Relaxed crystal structures

GaAlP2 (P3m1), relaxed in r2SCAN:
{"group": "P3m1", "cell": {"a": 3.856, "c": 6.347}, "sites": [["Al", "1b", "1/3", "2/3", 0], ["Ga", "1c", "2/3", "1/3", 0.5015], ["P", "1b", "1/3", "2/3", 0.375], ["P", "1c", "2/3", "1/3", 0.8753]]}

GaSi2P (R3m), relaxed in r2SCAN:
{"group": "R3m", "cell": {"a": 3.852, "c": 37.793}, "sites": [["Ga", "3a", 0, 0, 0], ["Si", "3a", 0, 0, 0.064], ["Ga", "3a", 0, 0, 0.2497], ["P", "3a", 0, 0, 0.3113], ["Si", "3a", 0, 0, 0.5012], ["P", "3a", 0, 0, 0.5613], ["Si", "3a", 0, 0, 0.7514], ["Si", "3a", 0, 0, 0.8139]]}

GaBP2 (P-4m2), relaxed in r2SCAN:
{"group": "P-4m2", "cell": {"a": 3.49, "c": 5.145}, "sites": [["B", "1a", 0, 0, 0], ["Ga", "1c", 0.5, 0.5, 0.5], ["P", "2g", 0, 0.5, 0.2109]]}
